Relaxed point defects in NaKP2 (P212121)

Each is one defect in a periodic cell, named by the atoms that it adds and removes. Nearby atoms may have rearranged, and its site needn't be the most stable one. Unless it was free, the lattice is the bulk crystal's, which may come from another functional.

One K vacancy (K15Na16P32, charge -1), loosely relaxed in r2SCAN:
63
Lattice="-6.5725 0 10.6409 -6.5725 0 -10.6409 -6.5725 -11.5551 0" pbc="T T T"
P -8.714 -2.151 -8.566
P -10.829 -10.955 -7.376
P -10.883 -5.033 -7.448
P -9.239 -6.435 -6.954
K -5.792 -2.123 -6.94
P -9.18 -0.678 -6.941
Na -9.062 -3.489 -5.956
Na -9.527 -9.037 -5.857
Na -12.633 -5.61 -5.172
Na -12.384 -10.897 -4.761
P -12.585 -8.041 -3.727
K -9.137 -6.46 -3.728
P -5.96 -2.172 -3.718
K -9.148 -0.775 -3.694
P -14.237 -9.433 -3.162
P -7.695 -9.299 -3.24
P -7.631 -3.561 -3.219
P -12.089 -6.526 -2.134
P -5.466 -0.707 -2.109
P -5.529 -6.455 -2.029
P -12.119 -0.615 -2.045
P -13.703 -5.036 -1.715
K -10.633 -3.698 -1.676
P -7.236 -10.756 -1.598
K -10.62 -9.473 -1.596
P -7.17 -5.009 -1.576
K -3.964 -3.706 -1.625
P -13.71 -10.893 -1.548
K -17.223 -9.417 -1.533
Na -13.913 -8.076 -0.587
Na -7.492 -7.954 -0.643
Na -13.916 -2.255 -0.64
Na -7.297 -2.256 -0.575
Na -10.703 -6.419 0.602
Na -10.587 -0.675 0.625
Na -4.008 -0.603 0.62
Na -4.265 -6.599 0.817
K -13.918 -4.995 1.508
P -10.446 -3.651 1.569
P -3.808 -3.558 1.574
K -13.86 -10.775 1.683
K -7.162 -10.591 1.681
P -16.957 -9.431 1.69
P -10.444 -9.374 1.654
K -7.296 -5.1 1.65
P -8.742 -2.288 2.044
P -15.318 -7.97 2.112
P -8.811 -7.924 2.09
P -11.005 -5.077 3.209
P -10.879 -10.847 3.282
P -9.352 -6.476 3.717
K -5.794 -2.118 3.739
P -9.194 -0.852 3.682
K -12.424 -7.899 3.763
Na -8.813 -9.277 4.635
Na -9.069 -3.582 4.677
Na -12.357 -10.831 5.932
Na -12.39 -5.142 5.927
P -5.906 -2.046 6.932
K -9.062 -0.771 6.869
P -12.583 -7.895 6.974
K -9.158 -6.627 6.961
P -7.497 -3.598 7.264

One Na vacancy (K16Na15P32, charge -1), loosely relaxed in r2SCAN:
63
Lattice="-6.5725 0 10.6409 -6.5725 0 -10.6409 -6.5725 -11.5551 0" pbc="T T T"
P -8.731 -2.113 -8.468
P -10.874 -4.999 -7.352
P -10.875 -10.964 -7.338
K -12.305 -7.835 -7.018
P -9.298 -6.531 -6.94
K -5.784 -2.17 -6.907
Na -9.03 -9.338 -5.935
Na -9.08 -3.436 -5.891
Na -12.4 -10.927 -4.705
Na -12.339 -5.112 -4.729
K -9.143 -6.581 -3.758
P -12.598 -7.944 -3.746
P -5.946 -2.163 -3.684
K -9.135 -0.73 -3.655
P -7.663 -3.535 -3.275
P -14.25 -9.354 -3.205
P -7.743 -9.416 -3.234
P -5.597 -6.507 -2.245
P -12.089 -6.485 -2.123
P -5.511 -0.697 -2.052
P -12.086 -0.65 -2.053
P -7.207 -5.053 -1.694
P -13.727 -10.802 -1.577
P -7.194 -10.815 -1.578
K -10.659 -9.435 -1.616
P -13.71 -5.026 -1.628
K -10.604 -3.677 -1.639
K -17.262 -9.297 -1.507
K -4.036 -3.892 -1.495
Na -14.026 -7.978 -0.603
Na -7.373 -8.011 -0.637
Na -7.359 -2.275 -0.634
Na -13.943 -2.226 -0.594
Na -10.644 -6.416 0.59
Na -10.618 -0.679 0.624
Na -4.042 -0.641 0.633
K -7.129 -5.061 1.524
K -13.908 -10.79 1.611
K -7.254 -10.748 1.645
P -10.397 -9.362 1.589
K -14.068 -5.036 1.567
P -10.414 -3.628 1.561
P -17.016 -9.513 1.672
P -3.822 -3.51 1.687
P -15.415 -8.025 2.103
P -8.746 -7.948 2.086
P -8.722 -2.27 2.061
P -10.927 -10.808 3.219
P -10.952 -5.08 3.173
K -12.424 -7.86 3.621
P -9.287 -6.476 3.682
K -5.819 -2.06 3.743
P -9.202 -0.838 3.718
P -2.692 -0.625 3.771
Na -9.044 -9.28 4.7
Na -9.016 -3.603 4.67
Na -12.404 -5.137 5.878
Na -12.354 -10.868 5.955
P -12.687 -8.003 6.824
K -9.121 -6.541 6.923
K -9.149 -0.827 6.941
P -5.962 -2.113 6.956
P -7.62 -3.555 7.409

One P vacancy (K16Na16P31, charge -3), relaxed in r2SCAN:
63
Lattice="-6.5725 0 10.6409 -6.5725 0 -10.6409 -6.5725 -11.5551 0" pbc="T T T"
K -13.723 -10.734 -8.865
P -8.671 -2.086 -8.453
P -10.895 -4.94 -7.508
K -12.414 -7.718 -6.946
P -9.342 -6.391 -6.894
K -5.506 -1.987 -6.87
Na -9.912 -9.942 -6.773
Na -9.026 -3.502 -5.905
Na -5.847 -5.1 -4.738
Na -12.499 -10.841 -4.617
Na -12.235 -5.059 -4.621
K -9.155 -6.773 -3.735
P -6.12 -2.157 -3.715
P -12.621 -7.878 -3.623
K -9.112 -0.756 -3.642
P -7.745 -3.611 -3.209
P -7.587 -9.425 -3.105
P -14.276 -9.288 -3.067
P -5.485 -6.402 -2.187
P -5.575 -0.723 -2.063
P -12.179 -6.414 -1.987
P -12.023 -0.761 -2.021
K -17.214 -9.495 -1.781
K -10.64 -9.463 -1.657
K -4.066 -3.601 -1.689
P -7.189 -5.098 -1.634
P -13.736 -10.803 -1.513
P -13.827 -4.942 -1.539
K -10.631 -3.645 -1.517
Na -7.362 -2.326 -0.602
Na -13.974 -2.188 -0.551
Na -7.074 -8.098 -0.521
Na -14.133 -7.95 -0.513
Na -3.937 -6.286 0.46
Na -10.681 -6.494 0.612
Na -4.041 -0.64 0.616
Na -10.332 -0.367 0.919
P -17.107 -8.971 1.263
K -7.274 -5.201 1.539
P -3.725 -3.465 1.546
P -10.458 -9.422 1.606
P -10.444 -3.774 1.615
K -13.878 -10.689 1.668
K -13.828 -4.918 1.688
P -8.676 -2.453 1.931
P -8.791 -8.032 2.071
P -15.374 -7.855 2.147
P -10.968 -10.859 3.234
P -10.907 -5.177 3.291
P -8.979 -1.048 3.625
P -9.262 -6.62 3.733
K -5.862 -2.141 3.665
K -12.503 -7.94 3.752
P -2.744 -0.685 3.788
Na -8.879 -3.665 4.646
Na -8.934 -9.393 4.717
Na -12.531 -11.011 5.84
K -9.135 -0.705 6.794
P -12.585 -7.943 6.925
K -9.097 -6.525 6.934
P -5.968 -2.162 6.957
P -7.668 -3.549 7.415
P -13.656 -10.891 9.142

One P vacancy (K16Na16P31, charge -2, atomic moments summing to 0.3 μB), relaxed in r2SCAN:
63
Lattice="-6.5725 0 10.6409 -6.5725 0 -10.6409 -6.5725 -11.5551 0" pbc="T T T"
K -13.715 -10.725 -8.899
P -8.651 -2.096 -8.47
P -10.909 -4.95 -7.506
K -12.453 -7.705 -6.935
P -9.36 -6.434 -6.923
K -5.526 -2.001 -6.877
P -9.265 -0.678 -6.863
Na -9.85 -9.902 -6.761
Na -9.023 -3.509 -5.934
Na -5.832 -5.111 -4.735
Na -12.513 -10.884 -4.574
Na -12.223 -5.061 -4.627
K -9.133 -6.742 -3.753
P -6.072 -2.132 -3.701
K -9.141 -0.766 -3.655
P -12.619 -7.892 -3.645
P -7.712 -3.578 -3.246
P -7.609 -9.417 -3.118
P -14.273 -9.298 -3.111
P -5.499 -6.402 -2.179
P -12.13 -6.447 -2.015
P -12.024 -0.747 -2.017
P -5.559 -0.698 -2.049
K -17.207 -9.477 -1.76
P -7.185 -5.055 -1.663
K -4.047 -3.608 -1.671
K -10.619 -9.442 -1.614
P -13.777 -5 -1.556
P -13.752 -10.8 -1.531
K -10.598 -3.659 -1.517
Na -7.357 -2.309 -0.599
Na -13.93 -2.222 -0.554
Na -7.056 -8.108 -0.512
Na -14.108 -7.958 -0.543
Na -3.99 -6.299 0.475
Na -10.704 -6.493 0.643
Na -4.014 -0.636 0.636
Na -10.351 -0.354 0.868
P -17.209 -9.001 1.305
K -7.301 -5.166 1.52
P -10.462 -9.424 1.625
P -10.462 -3.751 1.627
P -3.727 -3.469 1.558
K -13.864 -10.712 1.667
K -13.841 -4.944 1.682
P -8.714 -2.408 1.954
P -8.794 -8.028 2.067
P -15.428 -7.883 2.093
P -10.944 -10.87 3.256
P -10.911 -5.173 3.301
K -12.535 -7.942 3.746
P -9.254 -6.606 3.726
K -5.868 -2.131 3.683
P -9.001 -1.029 3.671
Na -9.004 -9.349 4.723
Na -8.884 -3.659 4.653
Na -12.507 -11.002 5.877
K -9.118 -0.737 6.822
P -12.594 -7.949 6.931
K -9.112 -6.518 6.921
P -5.95 -2.173 6.974
P -7.64 -3.568 7.426
P -13.671 -10.889 9.123

One interstitial K atom (K17Na16P32, charge +1), relaxed in r2SCAN:
65
Lattice="-6.5725 0 10.6409 -6.5725 0 -10.6409 -6.5725 -11.5551 0" pbc="T T T"
Na -10.459 -6.228 -10.079
P -8.871 -2.156 -8.497
P -11.025 -10.748 -7.484
P -10.986 -5.058 -7.425
K -12.44 -7.825 -6.974
P -9.318 -6.464 -6.966
K -5.897 -2.029 -6.877
Na -9.175 -9.245 -5.925
Na -9.14 -3.502 -5.915
Na -12.51 -5.1 -4.753
Na -12.39 -10.895 -4.743
Na -5.808 -5.081 -4.614
K -9.182 -6.427 -3.876
P -12.638 -7.96 -3.849
P -6.066 -2.115 -3.698
K -9.191 -0.763 -3.703
P -14.27 -9.359 -3.297
P -7.727 -3.531 -3.246
P -7.733 -9.258 -3.109
P -12.098 -6.519 -2.258
P -5.611 -0.68 -2.065
P -12.159 -0.651 -2.048
P -5.685 -6.448 -1.86
K -17.052 -9.537 -1.753
P -13.819 -10.78 -1.623
K -10.785 -9.491 -1.637
P -13.723 -5.126 -1.586
P -7.314 -4.905 -1.563
K -10.686 -3.654 -1.565
K -4.172 -3.603 -1.586
P -7.196 -10.733 -1.506
Na -8.408 -7.385 -0.944
Na -14.046 -7.988 -0.706
Na -14.027 -2.214 -0.574
Na -7.506 -2.158 -0.559
Na -6.161 -8.567 0.183
K -11.146 -6.391 0.702
Na -10.731 -0.626 0.654
Na -4.212 -0.646 0.652
P -16.966 -9.324 1.539
K -13.917 -10.718 1.625
P -10.488 -9.419 1.631
P -3.931 -3.564 1.626
K -7.525 -10.902 1.692
K -13.93 -4.867 1.716
K -7.356 -4.885 1.654
P -10.446 -3.507 1.784
P -8.805 -7.975 2.028
P -15.335 -7.902 2.073
P -8.819 -2.07 2.227
P -10.992 -10.822 3.287
P -10.867 -5.005 3.42
P -9.226 -6.516 3.697
K -12.396 -7.86 3.846
K -5.86 -2.075 3.77
P -2.812 -0.732 3.783
P -9.388 -0.559 3.783
Na -9.036 -9.299 4.682
Na -9.122 -3.352 4.85
Na -12.507 -10.883 5.975
K -9.206 -6.523 6.917
P -6.124 -2.127 6.999
K -9.169 -0.71 7.043
P -12.642 -7.84 7.093
P -7.735 -3.578 7.53

One interstitial P atom (K16Na16P33, charge +1), loosely relaxed in r2SCAN:
65
Lattice="-6.5725 0 10.6409 -6.5725 0 -10.6409 -6.5725 -11.5551 0" pbc="T T T"
P -8.844 -2.266 -8.592
P -11.453 -10.514 -7.793
P -10.932 -5.143 -7.409
K -12.597 -7.75 -6.924
P -9.293 -6.544 -6.907
K -6.047 -2.12 -6.896
P -9.306 -0.816 -6.949
Na -9.096 -3.575 -5.899
Na -9.188 -9.137 -5.742
Na -12.411 -10.935 -4.578
Na -12.294 -5.15 -4.628
P -12.538 -7.952 -3.709
K -9.083 -6.547 -3.654
P -6.005 -2.171 -3.669
K -9.141 -0.796 -3.727
P -7.599 -9.35 -3.242
P -14.226 -9.344 -3.247
P -7.664 -3.589 -3.228
P -12.04 -6.512 -2.072
P -5.506 -6.444 -2.076
P -12.056 -0.736 -2.094
P -5.537 -0.709 -2.036
K -17.174 -9.485 -1.768
P -13.772 -10.823 -1.629
K -10.583 -9.477 -1.613
P -13.695 -5.109 -1.562
P -7.175 -5.04 -1.597
K -10.575 -3.695 -1.592
K -4.027 -3.669 -1.603
Na -13.937 -8.044 -0.636
Na -7.319 -8.042 -0.611
Na -13.874 -2.313 -0.585
Na -7.362 -2.288 -0.646
Na -4.04 -6.426 0.534
Na -10.708 -6.402 0.601
Na -4.212 -0.733 0.642
Na -10.695 -0.626 0.551
P -16.955 -9.27 1.407
K -7.656 -10.839 1.465
K -13.815 -10.738 1.559
P -10.539 -9.42 1.629
K -7.296 -5.067 1.576
K -13.914 -5.036 1.628
P -3.893 -3.712 1.589
P -10.501 -3.536 1.65
P -8.731 -2.252 1.949
P -15.328 -7.986 2.126
P -8.891 -7.969 2.072
P -10.949 -10.918 3.239
P -10.96 -5.023 3.252
P -9.348 -6.498 3.691
K -12.409 -7.899 3.759
K -5.695 -2.234 3.752
P -8.573 -1.059 3.773
P -10.345 -0.015 4.315
Na -9.064 -9.365 4.681
Na -8.994 -3.685 4.811
Na -12.5 -11.056 5.839
Na -12.34 -5.108 5.969
P -12.545 -7.892 6.935
K -9.121 -6.579 6.945
P -5.982 -2.227 6.964
K -9.1 -0.846 7.07
P -7.629 -3.651 7.465
P -13.668 -10.815 9.002

One interstitial P atom (K16Na16P33, charge -1), loosely relaxed in r2SCAN:
65
Lattice="-6.5725 0 10.6409 -6.5725 0 -10.6409 -6.5725 -11.5551 0" pbc="T T T"
P -8.771 -2.188 -8.512
P -11.359 -10.456 -7.943
P -11.003 -5 -7.486
K -12.503 -7.726 -7.001
K -5.673 -2.025 -6.976
P -9.375 -6.313 -6.815
Na -9.056 -3.528 -5.918
Na -9.194 -8.925 -5.693
Na -12.374 -10.922 -4.681
Na -12.253 -5.156 -4.656
Na -5.835 -5.101 -4.715
P -12.574 -7.977 -3.709
P -6.059 -2.164 -3.719
K -9.128 -0.795 -3.682
K -9.078 -6.523 -3.568
P -14.228 -9.394 -3.188
P -7.605 -9.346 -3.22
P -7.691 -3.578 -3.189
P -12.08 -6.551 -2.062
P -5.478 -6.417 -2.112
P -12.075 -0.759 -2.096
P -5.527 -0.729 -2.084
K -17.223 -9.479 -1.768
K -4.051 -3.633 -1.661
P -13.731 -10.851 -1.564
K -10.59 -9.513 -1.632
P -13.735 -5.141 -1.553
P -7.126 -5.02 -1.583
K -10.609 -3.717 -1.526
Na -7.197 -8.072 -0.56
Na -13.904 -2.319 -0.57
Na -7.355 -2.267 -0.594
Na -14.023 -8.085 -0.516
Na -3.971 -6.302 0.52
Na -10.663 -0.562 0.515
Na -10.785 -6.554 0.636
Na -4.228 -0.728 0.654
P -16.885 -8.979 1.335
K -7.605 -10.867 1.49
P -3.829 -3.567 1.547
P -10.537 -9.463 1.592
K -7.413 -5.113 1.56
P -10.622 -3.85 1.613
K -13.858 -4.958 1.701
K -14.098 -10.737 1.755
P -8.931 -2.374 1.862
P -8.858 -8.051 2.037
P -15.293 -7.802 2.26
P -10.997 -10.907 3.231
P -10.935 -5.204 3.316
P -9.278 -6.663 3.717
K -5.752 -2.201 3.715
P -8.708 -1.334 3.734
P -2.763 -0.749 3.747
K -12.369 -7.989 3.785
P -16.746 -11.317 4.234
Na -8.996 -9.44 4.666
Na -8.932 -3.874 4.777
Na -12.556 -11.08 5.835
P -12.575 -7.878 6.929
K -9.114 -6.63 6.938
K -9.104 -0.885 6.944
P -5.975 -2.262 6.967
P -7.634 -3.684 7.465
P -13.699 -10.845 9.004

K in place of one P atom (K17Na16P31, charge +2), relaxed in r2SCAN:
64
Lattice="-6.5725 0 10.6409 -6.5725 0 -10.6409 -6.5725 -11.5551 0" pbc="T T T"
P -8.68 -2.162 -8.588
P -10.864 -5.082 -7.42
P -9.294 -6.657 -7.085
K -12.391 -7.864 -7.002
P -9.089 -0.718 -6.931
K -5.878 -2.271 -6.634
Na -9.126 -9.262 -5.859
Na -9.11 -3.468 -5.885
Na -12.323 -5.205 -4.718
Na -12.405 -10.963 -4.561
K -9.072 -6.502 -3.785
P -12.624 -8.044 -3.695
K -9.083 -0.766 -3.71
P -5.935 -2.129 -3.579
P -7.626 -9.34 -3.206
P -7.603 -3.545 -3.175
P -14.268 -9.424 -3.08
P -12.05 -6.514 -2.132
P -12.029 -0.679 -2.062
P -5.507 -6.454 -2.013
P -5.441 -0.689 -1.961
P -13.66 -5.038 -1.651
P -7.15 -10.831 -1.6
K -10.583 -9.437 -1.558
P -7.162 -5.037 -1.565
K -10.58 -3.687 -1.58
K -3.934 -3.694 -1.645
P -13.683 -10.856 -1.452
K -17.311 -9.286 -1.344
Na -7.563 -7.864 -0.674
Na -13.887 -8.054 -0.558
Na -7.024 -2.431 -0.469
Na -9.413 -0.291 -0.07
Na -10.709 -6.348 0.637
Na -4.027 -6.261 0.562
Na -4.061 -0.607 0.691
K -12.056 -1.07 1.143
K -7.551 -10.507 1.593
K -13.888 -4.994 1.583
P -3.801 -3.572 1.616
P -10.483 -9.334 1.73
K -7.354 -4.94 1.701
P -10.34 -3.542 1.744
K -13.668 -10.712 1.877
P -15.61 -8.21 1.947
P -17.052 -9.978 1.997
P -8.858 -7.847 2.148
P -8.931 -1.901 2.404
P -10.953 -5.025 3.284
P -10.789 -10.853 3.356
P -9.946 -0.097 3.424
K -12.499 -7.793 3.762
P -9.33 -6.456 3.804
K -5.715 -2.103 3.762
Na -8.902 -3.702 4.727
Na -9.069 -9.184 4.843
Na -12.273 -5.136 6.039
Na -12.168 -10.784 6.066
K -9.045 -0.739 6.701
P -5.895 -2.106 6.916
P -12.544 -7.91 6.995
K -9.098 -6.592 7.028
P -7.541 -3.566 7.352
Na -7.659 -2.147 9.764

K in place of one P atom (K17Na16P31, charge -2), relaxed in r2SCAN:
64
Lattice="-6.5725 0 10.6409 -6.5725 0 -10.6409 -6.5725 -11.5551 0" pbc="T T T"
P -8.806 -2.181 -8.521
P -11.023 -4.991 -7.504
K -12.259 -7.914 -7.123
P -9.413 -6.312 -6.775
K -5.906 -2.26 -6.658
Na -9.272 -9.606 -6.096
Na -9.247 -3.527 -5.819
Na -12.359 -5.237 -4.715
Na -5.958 -5.114 -4.685
Na -12.414 -10.841 -4.621
K -9.081 -0.728 -3.755
P -12.686 -7.951 -3.634
K -9.225 -6.666 -3.631
P -6.098 -2.178 -3.597
P -7.679 -9.414 -3.163
P -14.324 -9.36 -3.06
P -7.771 -3.547 -3.095
P -5.596 -6.419 -2.155
P -12.206 -6.495 -1.99
P -11.982 -0.702 -2.045
P -5.559 -0.724 -2
K -3.981 -3.679 -1.693
K -10.716 -9.441 -1.602
P -13.744 -10.838 -1.478
P -7.249 -5.082 -1.548
P -13.801 -4.998 -1.518
K -10.647 -3.721 -1.502
Na -7.377 -7.986 -0.587
Na -14.239 -7.995 -0.468
Na -13.87 -2.218 -0.546
Na -7.064 -2.469 -0.393
Na -9.574 -0.341 -0.325
Na -4.024 -6.275 0.502
Na -10.818 -6.411 0.687
Na -4.207 -0.683 0.663
P -16.615 -8.874 1.13
P -3.892 -3.53 1.521
K -7.671 -10.784 1.567
P -10.515 -9.402 1.644
K -7.437 -5.037 1.664
K -13.88 -4.906 1.721
P -10.507 -3.539 1.705
K -13.842 -10.621 1.787
P -8.78 -2.124 1.957
P -8.859 -7.952 2.071
K -11.195 -0.035 2.211
P -15.161 -7.768 2.385
P -10.945 -10.86 3.284
P -10.894 -5.047 3.319
P -9.284 -6.549 3.748
K -5.866 -2.151 3.719
P -2.769 -0.781 3.747
K -12.3 -7.878 3.802
P -8.843 -0.996 3.886
Na -8.788 -9.412 4.678
Na -8.968 -3.59 4.8
Na -12.589 -11.054 5.829
P -12.731 -7.874 6.893
K -9.129 -6.554 6.961
P -5.877 -2.182 6.987
K -9.159 -0.777 6.959
P -7.58 -3.563 7.452
K -10.789 -9.299 8.83
P -13.65 -10.849 9.09

K in place of one P atom (K17Na16P31, charge -1, atomic moments summing to 0.3 μB), relaxed in r2SCAN:
64
Lattice="-6.5725 0 10.6409 -6.5725 0 -10.6409 -6.5725 -11.5551 0" pbc="T T T"
P -8.785 -2.177 -8.532
P -11.032 -4.985 -7.494
K -12.296 -7.898 -7.099
P -9.29 -0.764 -6.897
P -9.411 -6.332 -6.795
K -5.906 -2.301 -6.639
Na -9.249 -3.519 -5.838
Na -12.355 -5.232 -4.719
Na -5.961 -5.13 -4.683
Na -12.439 -10.904 -4.555
K -9.124 -0.743 -3.751
P -12.679 -7.968 -3.665
K -9.204 -6.642 -3.647
P -6.065 -2.154 -3.577
P -7.694 -9.4 -3.17
P -14.317 -9.372 -3.108
P -7.747 -3.523 -3.119
P -5.591 -6.416 -2.153
P -12.18 -6.529 -2.017
P -11.99 -0.696 -2.022
P -5.549 -0.698 -1.977
K -3.966 -3.688 -1.678
K -10.694 -9.423 -1.561
P -7.234 -5.052 -1.57
P -13.757 -10.822 -1.493
P -13.775 -5.046 -1.545
K -10.622 -3.74 -1.502
Na -7.344 -7.988 -0.588
Na -13.864 -2.246 -0.561
Na -14.26 -8.016 -0.489
Na -7.055 -2.462 -0.383
Na -9.555 -0.329 -0.318
Na -4.017 -6.289 0.53
Na -10.824 -6.427 0.698
Na -4.207 -0.685 0.689
P -16.675 -8.921 1.19
K -7.681 -10.768 1.529
P -3.889 -3.523 1.539
K -7.437 -5.029 1.646
P -10.513 -9.403 1.662
K -13.864 -4.904 1.705
P -10.501 -3.531 1.712
K -13.835 -10.616 1.786
P -8.792 -2.108 2.001
P -8.851 -7.952 2.072
K -11.276 -0.115 2.137
P -15.172 -7.743 2.325
P -10.924 -10.868 3.304
P -10.888 -5.051 3.326
P -9.271 -6.543 3.745
K -5.89 -2.129 3.744
K -12.318 -7.872 3.8
P -8.908 -0.951 3.909
Na -15.829 -9.582 4.442
Na -8.869 -9.374 4.691
Na -8.954 -3.575 4.782
Na -12.57 -11.041 5.87
P -12.729 -7.881 6.896
K -9.14 -6.545 6.943
P -5.867 -2.185 7.007
K -9.142 -0.793 6.988
P -7.566 -3.572 7.45
K -10.783 -9.292 8.845
P -13.662 -10.838 9.077

Na in place of one P atom (K16Na17P31, charge +2), relaxed in r2SCAN:
64
Lattice="-6.5725 0 10.6409 -6.5725 0 -10.6409 -6.5725 -11.5551 0" pbc="T T T"
P -8.834 -2.178 -8.498
P -11.055 -11.049 -7.432
P -10.913 -5.057 -7.409
P -9.294 -6.483 -7.021
K -12.462 -7.822 -6.819
K -5.884 -2.273 -6.837
Na -9.17 -9.326 -6.093
Na -9.123 -3.491 -5.854
Na -12.401 -10.984 -4.768
Na -12.313 -5.06 -4.643
P -12.491 -7.867 -3.691
K -9.105 -6.581 -3.743
P -6.034 -2.121 -3.675
K -9.082 -0.805 -3.676
P -14.131 -9.303 -3.261
P -7.594 -9.367 -3.196
P -7.612 -3.619 -3.211
P -5.449 -6.512 -2.09
P -12.038 -6.415 -2.062
P -12.022 -0.715 -2.048
P -5.55 -0.675 -2.045
K -17.052 -9.498 -1.948
K -4.077 -3.595 -1.676
P -13.742 -10.751 -1.61
K -10.599 -9.452 -1.618
P -7.106 -5.079 -1.604
P -13.726 -5.033 -1.564
K -10.564 -3.682 -1.578
Na -7.487 -7.931 -0.676
Na -13.844 -7.973 -0.596
Na -7.362 -2.282 -0.56
Na -3.659 -6.063 0.31
Na -10.649 -6.467 0.628
Na -4.189 -0.66 0.639
Na -10.899 -1.023 0.719
Na -17.58 -9.183 1.186
K -7.494 -10.9 1.645
K -13.992 -10.76 1.632
P -10.438 -9.409 1.601
K -7.26 -5.034 1.604
P -3.892 -3.568 1.607
K -13.759 -4.882 1.662
P -10.388 -3.71 1.67
P -15.323 -7.798 1.989
P -8.751 -8.022 2.07
P -8.773 -2.246 2.179
P -11.001 -10.849 3.213
P -10.859 -5.159 3.285
K -12.42 -7.908 3.697
P -9.207 -6.576 3.712
K -5.845 -2.124 3.748
P -9.377 -0.78 3.721
P -2.816 -0.733 3.757
Na -9.099 -9.339 4.712
Na -9.014 -3.585 4.771
Na -12.393 -10.97 5.898
Na -12.34 -5.184 5.934
P -12.549 -7.927 6.907
K -9.053 -6.518 6.906
P -6.003 -2.155 6.982
K -9.116 -0.727 6.973
P -7.665 -3.562 7.463
P -13.606 -10.765 9.101
Na -7.448 -2.211 10.015

Na in place of one P atom (K16Na17P31, charge -2), relaxed in r2SCAN:
64
Lattice="-6.5725 0 10.6409 -6.5725 0 -10.6409 -6.5725 -11.5551 0" pbc="T T T"
Na -10.397 -6.217 -10.158
P -8.784 -2.138 -8.473
P -10.921 -5.067 -7.463
P -11.015 -11.108 -7.249
K -12.405 -7.848 -6.893
P -9.201 -6.362 -6.93
K -5.822 -2.277 -6.807
Na -9.113 -9.263 -6.152
Na -9.119 -3.527 -5.892
Na -5.906 -5.131 -4.797
Na -12.432 -10.98 -4.735
Na -12.288 -5.097 -4.711
P -12.537 -7.882 -3.709
K -9.104 -6.597 -3.704
P -6.085 -2.14 -3.643
K -9.101 -0.796 -3.643
P -7.66 -9.397 -3.188
P -14.2 -9.3 -3.244
P -7.688 -3.607 -3.124
P -5.429 -6.46 -2.32
P -12.071 -6.415 -2.087
P -12.051 -0.753 -2.113
P -5.573 -0.664 -2.036
K -17.23 -9.47 -1.885
K -4.079 -3.651 -1.671
P -13.768 -10.725 -1.583
K -10.615 -9.432 -1.599
P -7.065 -5.133 -1.603
P -13.74 -4.993 -1.594
K -10.64 -3.664 -1.578
Na -13.941 -7.908 -0.591
Na -7.386 -2.268 -0.559
Na -7.136 -8.05 -0.55
Na -4.128 -0.671 0.64
Na -10.694 -6.499 0.66
Na -10.916 -0.927 0.776
Na -17.176 -9.207 1.467
K -13.924 -10.711 1.636
P -10.461 -9.468 1.619
K -7.275 -5.102 1.588
K -13.733 -4.804 1.648
P -10.352 -3.698 1.631
P -3.848 -3.54 1.606
K -7.361 -10.83 1.703
P -15.004 -7.641 2.045
P -8.79 -8.04 2.1
P -8.73 -2.22 2.063
P -11.007 -10.894 3.247
P -10.851 -5.105 3.288
K -12.296 -7.882 3.69
P -9.232 -6.575 3.731
K -5.861 -2.139 3.696
P -9.199 -0.849 3.741
P -2.78 -0.714 3.801
Na -9.095 -9.357 4.719
Na -8.99 -3.557 4.716
Na -12.468 -10.972 5.869
P -12.648 -7.961 6.81
K -9.051 -6.499 6.897
P -5.998 -2.178 6.895
K -9.176 -0.738 6.898
P -7.656 -3.573 7.387
P -13.671 -10.882 9.069
Na -7.497 -2.177 9.992

Na in place of one P atom (K16Na17P31, charge +1, atomic moments summing to 0.4 μB), relaxed in r2SCAN:
64
Lattice="-6.5725 0 10.6409 -6.5725 0 -10.6409 -6.5725 -11.5551 0" pbc="T T T"
Na -10.195 -6.059 -10.331
P -8.828 -2.179 -8.49
P -11.129 -11.08 -7.414
P -10.922 -5.089 -7.445
P -9.269 -6.487 -7.026
K -12.477 -7.815 -6.803
K -5.878 -2.3 -6.821
Na -9.19 -9.34 -6.184
Na -9.122 -3.53 -5.891
Na -12.43 -10.999 -4.775
Na -12.312 -5.053 -4.654
K -9.104 -6.595 -3.762
P -12.487 -7.862 -3.689
P -6.042 -2.128 -3.666
K -9.085 -0.808 -3.672
P -14.139 -9.296 -3.264
P -7.593 -9.367 -3.196
P -7.632 -3.625 -3.213
P -5.452 -6.507 -2.076
P -12.051 -6.402 -2.064
P -12.03 -0.717 -2.045
P -5.567 -0.671 -2.042
K -17.06 -9.491 -1.893
K -4.086 -3.592 -1.671
P -13.75 -10.737 -1.607
K -10.602 -9.454 -1.62
P -7.12 -5.082 -1.602
P -13.742 -5.014 -1.571
K -10.575 -3.677 -1.576
Na -7.465 -7.942 -0.659
Na -13.834 -7.968 -0.599
Na -7.372 -2.286 -0.564
Na -10.656 -6.475 0.644
Na -4.179 -0.667 0.645
Na -10.925 -1.015 0.737
Na -17.495 -9.157 1.302
K -13.97 -10.771 1.62
P -10.433 -9.416 1.599
K -7.268 -5.036 1.6
P -3.888 -3.57 1.606
K -7.49 -10.899 1.653
K -13.744 -4.872 1.658
P -10.379 -3.711 1.667
P -15.224 -7.769 1.947
P -8.746 -8.026 2.079
P -8.777 -2.226 2.15
P -10.998 -10.854 3.216
P -10.85 -5.158 3.291
K -12.402 -7.907 3.701
P -9.197 -6.58 3.719
K -5.845 -2.129 3.739
P -9.379 -0.776 3.718
P -2.817 -0.739 3.77
Na -9.099 -9.344 4.708
Na -9.029 -3.552 4.757
Na -12.387 -10.961 5.901
Na -12.355 -5.189 5.939
P -12.536 -7.927 6.921
K -9.056 -6.514 6.907
P -6.005 -2.144 6.97
K -9.127 -0.716 6.954
P -7.67 -3.551 7.45
P -13.619 -10.77 9.098
Na -7.462 -2.205 10.013
